Relaxed structures: Pmc21 AlGaN2(100) [wurtzite (11-20)] on P63/mmc K3P(0001)

2 cells of AlGaN2(100) on 2 of K3P(0001), with [010] along [11-20]; the film is strained by +3.8% and −4.0% in the plane and +0.0% along its normal. The learned potential PET-MAD placed the film on the substrate, for up to three pairs of terminations. DFT then relaxed up to 6 Å on each side of the interface, with the rest of the substrate held and the rest of the film rigid, and the same atoms of each slab alone.

The interface (24 Al, 24 Ga, 30 K, 48 N and 10 P atoms), relaxed in r2SCAN+rVV10:
136
Lattice="5.6418 0 0 0 9.7718 0 0 0 57.6" pbc="T T F"
K 0.009 3.259 7.264
K 2.83 8.145 7.264
P 2.817 1.619 9.022
K 2.83 4.884 9.007
P 5.638 6.505 9.022
K 0.009 9.77 9.007
K 5.641 3.256 10.715
K 2.82 8.141 10.715
K 2.821 1.629 12.345
K 0 6.515 12.345
K 0 0 14.029
P 0 3.257 14.029
K 2.821 4.886 14.029
P 2.821 8.143 14.029
K 2.821 1.629 15.712
K 0 6.515 15.712
K 0 3.257 17.329
K 2.821 8.143 17.329
K 0 0 19.012
P 2.821 1.629 19.012
K 2.821 4.886 19.012
P 0 6.515 19.012
K 0 3.257 20.695
K 2.821 8.143 20.695
K 2.821 1.629 22.312
K 0 6.515 22.312
K 0 0 23.996
P 0 3.257 23.996
K 2.821 4.886 23.996
P 2.821 8.143 23.996
K 2.821 1.629 25.679
K 0 6.515 25.679
K 2.729 7.614 27.436
K 0.071 3.612 27.517
P 5.433 6.522 28.803
K 0.206 9.76 29.233
K 2.464 5.179 30.227
P 2.547 1.802 30.253
K 5.192 3.235 30.78
K 3.858 8.36 31.171
Ga 2.049 2.37 32.586
N 2 4.309 32.916
N 0.168 1.877 33.003
N 5.607 6.671 33.023
N 1.985 9.056 33.027
Ga 0.326 0.09 33.224
Ga 0.285 4.869 33.282
Ga 1.69 7.275 33.297
N 2.978 1.801 34.407
Al 4.789 2.34 34.478
Al 2.906 4.741 34.481
Al 4.715 7.233 34.549
N 4.735 9.103 34.513
Al 2.943 9.719 34.487
N 4.712 4.203 34.561
N 2.936 6.624 34.576
Ga 1.964 2.335 36.004
N 0.057 1.839 36.099
N 1.972 4.275 36.089
Ga 0.082 4.784 36.146
N 0.044 6.729 36.123
N 1.992 9.182 36.096
Ga 0.086 9.685 36.127
Ga 1.945 7.243 36.152
N 2.946 1.794 37.64
Al 4.766 2.346 37.658
N 4.713 4.218 37.681
Al 2.898 4.772 37.659
N 2.952 6.65 37.683
Al 4.756 7.238 37.681
N 4.711 9.109 37.672
Al 2.902 9.7 37.666
N 0.053 1.849 39.237
Ga 1.953 2.341 39.237
N 1.972 4.279 39.236
Ga 0.075 4.795 39.236
N 0.053 6.735 39.237
Ga 1.953 7.227 39.237
N 1.972 9.165 39.236
Ga 0.075 9.681 39.236
N 2.956 1.778 40.808
Al 4.768 2.358 40.808
N 4.724 4.233 40.807
Al 2.904 4.792 40.807
N 2.956 6.663 40.808
Al 4.768 7.244 40.808
N 4.724 9.119 40.807
Al 2.904 9.678 40.807
N 0.053 1.849 42.379
Ga 1.953 2.341 42.379
N 1.972 4.279 42.378
Ga 0.075 4.795 42.378
N 0.053 6.735 42.379
Ga 1.953 7.227 42.379
N 1.972 9.165 42.378
Ga 0.075 9.681 42.378
Al 4.768 2.358 43.95
N 4.724 4.233 43.949
Al 2.904 4.792 43.949
Al 4.768 7.244 43.95
N 4.724 9.119 43.949
Al 2.904 9.678 43.949
N 2.956 1.778 43.95
N 2.956 6.663 43.95
N 0.059 1.843 45.514
Ga 1.954 2.344 45.517
N 1.974 4.283 45.515
Ga 0.08 4.79 45.518
N 0.059 6.729 45.514
Ga 1.954 7.23 45.517
N 1.974 9.169 45.515
Ga 0.08 9.676 45.518
N 2.945 1.788 47.091
Al 4.764 2.355 47.064
N 4.73 4.231 47.091
Al 2.912 4.798 47.063
N 2.945 6.674 47.091
Al 4.764 7.241 47.064
N 4.73 9.117 47.091
Al 2.912 9.684 47.063
N 0.057 1.834 48.655
Ga 1.94 2.343 48.705
N 1.974 4.277 48.653
Ga 0.091 4.785 48.707
N 0.057 6.72 48.655
Ga 1.94 7.229 48.705
N 1.974 9.163 48.653
Ga 0.091 9.671 48.707
Al 3.088 0.001 50.004
Al 4.585 2.445 50.006
Al 3.088 4.887 50.004
Al 4.585 7.331 50.006
N 2.937 1.759 50.225
N 4.736 4.202 50.226
N 2.937 6.645 50.225
N 4.736 9.088 50.226

The strained slab of Pmc21 AlGaN2(100) [wurtzite (11-20)] alone (24 Al, 24 Ga and 48 N atoms), relaxed in r2SCAN+rVV10:
96
Lattice="5.6418 0 0 0 9.7718 0 0 0 30.72" pbc="T T F"
N 0.029 1.822 6.744
N 1.945 4.265 6.744
N 0.029 6.708 6.744
N 1.945 9.151 6.744
Ga 0.21 0.009 6.912
Ga 1.764 2.452 6.911
Ga 0.21 4.894 6.912
Ga 1.764 7.337 6.912
Al 4.727 2.357 8.245
Al 2.889 4.8 8.246
Al 4.727 7.243 8.246
Al 2.889 9.686 8.246
N 2.929 1.78 8.278
N 4.686 4.223 8.278
N 2.929 6.665 8.278
N 4.686 9.108 8.278
N 0.02 1.855 9.856
Ga 1.921 2.359 9.868
N 1.953 4.297 9.856
Ga 0.052 4.803 9.867
N 0.02 6.74 9.856
Ga 1.921 7.245 9.868
N 1.953 9.183 9.856
Ga 0.052 9.689 9.868
N 2.926 1.788 11.424
Al 4.738 2.363 11.42
N 4.689 4.234 11.425
Al 2.877 4.803 11.421
N 2.926 6.674 11.425
Al 4.738 7.249 11.42
N 4.689 9.12 11.425
Al 2.877 9.689 11.421
N 0.026 1.859 12.991
Ga 1.926 2.352 12.991
N 1.945 4.289 12.99
Ga 0.048 4.805 12.99
N 0.026 6.745 12.991
Ga 1.926 7.237 12.991
N 1.945 9.175 12.99
Ga 0.048 9.691 12.99
N 2.929 1.788 14.562
Al 4.741 2.368 14.562
N 4.697 4.243 14.561
Al 2.877 4.802 14.561
N 2.929 6.673 14.562
Al 4.741 7.254 14.562
N 4.697 9.129 14.561
Al 2.877 9.688 14.561
N 0.026 1.859 16.134
Ga 1.926 2.352 16.133
N 1.945 4.289 16.132
Ga 0.048 4.805 16.132
N 0.026 6.745 16.134
Ga 1.926 7.237 16.133
N 1.945 9.175 16.132
Ga 0.048 9.691 16.132
N 2.929 1.788 17.705
Al 4.741 2.368 17.704
N 4.697 4.243 17.703
Al 2.877 4.802 17.703
N 2.929 6.673 17.705
Al 4.741 7.254 17.704
N 4.697 9.129 17.703
Al 2.877 9.688 17.703
N 0.032 1.853 19.269
Ga 1.927 2.354 19.271
N 1.947 4.293 19.269
Ga 0.053 4.8 19.272
N 0.032 6.739 19.269
Ga 1.927 7.24 19.271
N 1.947 9.179 19.269
Ga 0.053 9.686 19.272
N 2.918 1.798 20.846
Al 4.737 2.365 20.819
N 4.703 4.241 20.845
Al 2.885 4.808 20.818
N 2.918 6.684 20.846
Al 4.737 7.251 20.819
N 4.703 9.127 20.845
Al 2.885 9.694 20.818
N 0.031 1.844 22.41
N 1.948 4.287 22.407
N 0.031 6.73 22.41
N 1.948 9.173 22.407
Ga 1.913 2.353 22.459
Ga 0.065 4.795 22.461
Ga 1.913 7.239 22.459
Ga 0.065 9.681 22.461
Al 3.061 0.011 23.759
Al 4.558 2.455 23.761
Al 3.061 4.897 23.759
Al 4.558 7.341 23.761
N 2.91 1.769 23.979
N 4.709 4.212 23.98
N 2.91 6.655 23.979
N 4.709 9.098 23.98

The interface (24 Al, 24 Ga, 30 K, 48 N and 10 P atoms), relaxed in r2SCAN+rVV10:
136
Lattice="5.6418 0 0 0 9.7718 0 0 0 57.6" pbc="T T F"
K 0.009 3.259 7.073
K 2.83 8.145 7.073
P 2.817 1.619 8.832
K 2.83 4.884 8.816
P 5.638 6.505 8.832
K 0.009 9.77 8.816
K 5.641 3.256 10.524
K 2.82 8.141 10.524
K 2.821 1.629 12.154
K 0 6.515 12.154
K 0 0 13.838
P 0 3.257 13.838
K 2.821 4.886 13.838
P 2.821 8.143 13.838
K 2.821 1.629 15.521
K 0 6.515 15.521
K 0 3.257 17.138
K 2.821 8.143 17.138
K 0 0 18.821
P 2.821 1.629 18.821
K 2.821 4.886 18.821
P 0 6.515 18.821
K 0 3.257 20.505
K 2.821 8.143 20.505
K 2.821 1.629 22.121
K 0 6.515 22.121
K 0 0 23.805
P 0 3.257 23.805
K 2.821 4.886 23.805
P 2.821 8.143 23.805
K 2.821 1.629 25.488
K 0 6.515 25.488
K 5.595 3.22 27.136
K 2.889 8.152 27.24
P 2.986 1.567 28.76
P 5.419 6.427 28.88
K 2.542 4.879 29.131
K 0.271 9.719 29.137
K 5.142 3.239 30.503
K 3.501 8.088 30.881
N 1.319 0.159 33.244
N 5.214 2.644 33.24
N 1.333 5.095 33.238
N 5.102 7.535 33.229
Al 5.312 0.869 33.446
Al 5.283 5.75 33.356
Al 1.241 3.323 33.451
Al 1.128 8.176 33.479
N 4.208 0.269 34.823
Ga 2.324 0.768 34.762
N 2.316 2.706 34.828
Ga 4.2 3.225 34.77
N 4.22 5.158 34.798
Ga 2.327 5.657 34.773
N 2.269 7.591 34.83
Ga 4.154 8.102 34.791
N 1.323 0.217 36.386
Al 5.147 0.785 36.411
N 5.192 2.659 36.385
Al 1.369 3.225 36.413
N 1.327 5.098 36.387
Al 5.15 5.666 36.393
N 5.177 7.542 36.387
Al 1.351 8.114 36.42
N 4.211 0.27 37.965
Ga 2.316 0.78 37.958
N 2.303 2.716 37.968
Ga 4.199 3.221 37.959
N 4.214 5.158 37.957
Ga 2.316 5.664 37.957
N 2.296 7.602 37.968
Ga 4.192 8.104 37.964
N 1.32 0.219 39.53
Al 5.142 0.777 39.53
N 5.194 2.649 39.531
Al 1.364 3.23 39.531
N 1.32 5.105 39.53
Al 5.142 5.663 39.53
N 5.194 7.535 39.531
Al 1.364 8.116 39.531
N 4.21 0.264 41.101
Ga 2.313 0.78 41.101
N 2.291 2.721 41.102
Ga 4.191 3.213 41.102
N 4.21 5.15 41.101
Ga 2.313 5.666 41.101
N 2.291 7.607 41.102
Ga 4.191 8.099 41.102
N 1.32 0.219 42.672
Al 5.142 0.777 42.672
N 5.194 2.649 42.673
Al 1.364 3.23 42.673
N 1.32 5.105 42.672
Al 5.142 5.663 42.672
N 5.194 7.535 42.673
Al 1.364 8.116 42.673
N 4.21 0.264 44.243
Ga 2.313 0.78 44.243
N 2.291 2.721 44.245
Ga 4.191 3.213 44.245
N 4.21 5.15 44.243
Ga 2.313 5.666 44.243
N 2.291 7.607 44.245
Ga 4.191 8.099 44.245
N 1.313 0.215 45.81
Al 5.142 0.781 45.808
N 5.19 2.654 45.812
Al 1.36 3.228 45.81
N 1.313 5.101 45.81
Al 5.142 5.667 45.808
N 5.19 7.54 45.812
Al 1.36 8.114 45.81
N 4.22 0.276 47.383
Ga 2.317 0.779 47.357
N 2.282 2.72 47.384
Ga 4.184 3.221 47.358
N 4.22 5.161 47.383
Ga 2.317 5.665 47.357
N 2.282 7.606 47.384
Ga 4.184 8.107 47.358
N 1.315 0.208 48.958
Al 5.159 0.783 48.985
N 5.186 2.65 48.959
Al 1.343 3.226 48.986
N 1.315 5.094 48.958
Al 5.159 5.669 48.985
N 5.186 7.536 48.959
Al 1.343 8.112 48.986
Ga 2.49 0.882 50.304
Ga 4.01 3.325 50.305
Ga 2.49 5.768 50.304
Ga 4.01 8.211 50.305
N 4.218 0.246 50.493
N 2.281 2.689 50.494
N 4.218 5.132 50.493
N 2.281 7.575 50.494

The strained slab of Pmc21 AlGaN2(100) [wurtzite (11-20)] alone (24 Al, 24 Ga and 48 N atoms), relaxed in r2SCAN+rVV10:
96
Lattice="5.6418 0 0 0 9.7718 0 0 0 30.24" pbc="T T F"
N 1.341 0.164 6.494
N 5.181 2.607 6.495
N 1.341 5.05 6.494
N 5.181 7.493 6.495
Al 5.33 0.847 6.706
Al 1.191 3.29 6.706
Al 5.33 5.733 6.706
Al 1.191 8.176 6.706
Ga 2.336 0.748 8.017
Ga 4.185 3.191 8.017
Ga 2.336 5.634 8.017
Ga 4.185 8.077 8.017
N 4.22 0.239 8.07
N 2.301 2.682 8.071
N 4.22 5.125 8.07
N 2.301 7.568 8.07
N 1.33 0.19 9.633
N 5.191 2.634 9.634
N 1.33 5.076 9.633
N 5.191 7.519 9.634
Al 5.154 0.759 9.657
Al 1.367 3.202 9.657
Al 5.154 5.645 9.657
Al 1.367 8.088 9.657
N 4.215 0.247 11.21
Ga 2.32 0.756 11.202
N 2.304 2.693 11.213
Ga 4.2 3.196 11.205
N 4.215 5.133 11.21
Ga 2.32 5.642 11.202
N 2.304 7.579 11.213
Ga 4.2 8.082 11.205
N 1.325 0.196 12.775
Al 5.147 0.755 12.776
N 5.199 2.627 12.777
Al 1.368 3.207 12.777
N 1.325 5.082 12.775
Al 5.147 5.641 12.776
N 5.199 7.512 12.777
Al 1.368 8.093 12.777
N 4.215 0.242 14.347
Ga 2.318 0.758 14.347
N 2.296 2.698 14.348
Ga 4.195 3.19 14.348
N 4.215 5.128 14.347
Ga 2.318 5.644 14.347
N 2.296 7.584 14.348
Ga 4.195 8.076 14.348
N 1.325 0.196 15.918
Al 5.147 0.755 15.918
N 5.199 2.627 15.919
Al 1.368 3.207 15.919
N 1.325 5.082 15.918
Al 5.147 5.641 15.918
N 5.199 7.512 15.919
Al 1.368 8.093 15.919
N 4.215 0.242 17.489
Ga 2.318 0.758 17.489
N 2.296 2.698 17.49
Ga 4.195 3.19 17.49
N 4.215 5.128 17.489
Ga 2.318 5.644 17.489
N 2.296 7.584 17.49
Ga 4.195 8.076 17.49
N 1.317 0.192 19.055
Al 5.146 0.759 19.054
N 5.194 2.631 19.058
Al 1.365 3.206 19.056
N 1.317 5.078 19.055
Al 5.146 5.645 19.054
N 5.194 7.517 19.058
Al 1.365 8.091 19.056
N 4.224 0.253 20.629
Ga 2.321 0.756 20.603
N 2.286 2.697 20.63
Ga 4.188 3.198 20.603
N 4.224 5.139 20.629
Ga 2.321 5.642 20.603
N 2.286 7.583 20.63
Ga 4.188 8.084 20.603
N 1.319 0.185 22.203
Al 5.164 0.761 22.23
N 5.19 2.628 22.204
Al 1.347 3.203 22.232
N 1.319 5.071 22.203
Al 5.164 5.646 22.23
N 5.19 7.514 22.204
Al 1.347 8.089 22.232
Ga 2.494 0.859 23.55
Ga 2.494 5.745 23.55
Ga 4.014 3.303 23.551
Ga 4.014 8.188 23.551
N 4.223 0.223 23.738
N 2.285 2.667 23.74
N 4.223 5.109 23.738
N 2.285 7.553 23.74
